Relaxed crystal structures

AgSO4 (P-1), relaxed in r2SCAN:
{"group": "P-1", "cell": {"a": 4.685, "b": 4.774, "c": 8.197, "alpha": 74.16, "beta": 84.31, "gamma": 68.47}, "sites": [["Ag", "1a", 0, 0, 0], ["Ag", "1f", 0.5, 0, 0.5], ["S", "2i", 0.0833, 0.6057, 0.7407], ["O", "2i", 0.094, 0.2825, 0.761], ["O", "2i", 0.2262, 0.6156, 0.8917], ["O", "2i", 0.2375, 0.1699, 0.2703], ["O", "2i", 0.2554, 0.6759, 0.5837]]}

La2AgO4 (I4/mmm), relaxed in r2SCAN:
{"group": "I4/mmm", "cell": {"a": 4.155, "c": 12.364}, "sites": [["La", "4e", 0, 0, 0.349], ["Ag", "2a", 0, 0, 0], ["O", "4c", 0, 0.5, 0], ["O", "4d", 0, 0.5, 0.25]]}

Ra2AgO3 (Immm), relaxed in HSE06:
{"group": "Immm", "cell": {"a": 3.881, "b": 4.375, "c": 13.772}, "sites": [["Ra", "4i", 0, 0, 0.3536], ["Ag", "2a", 0, 0, 0], ["O", "4i", 0, 0, 0.154], ["O", "2d", 0, 0.5, 0]]}
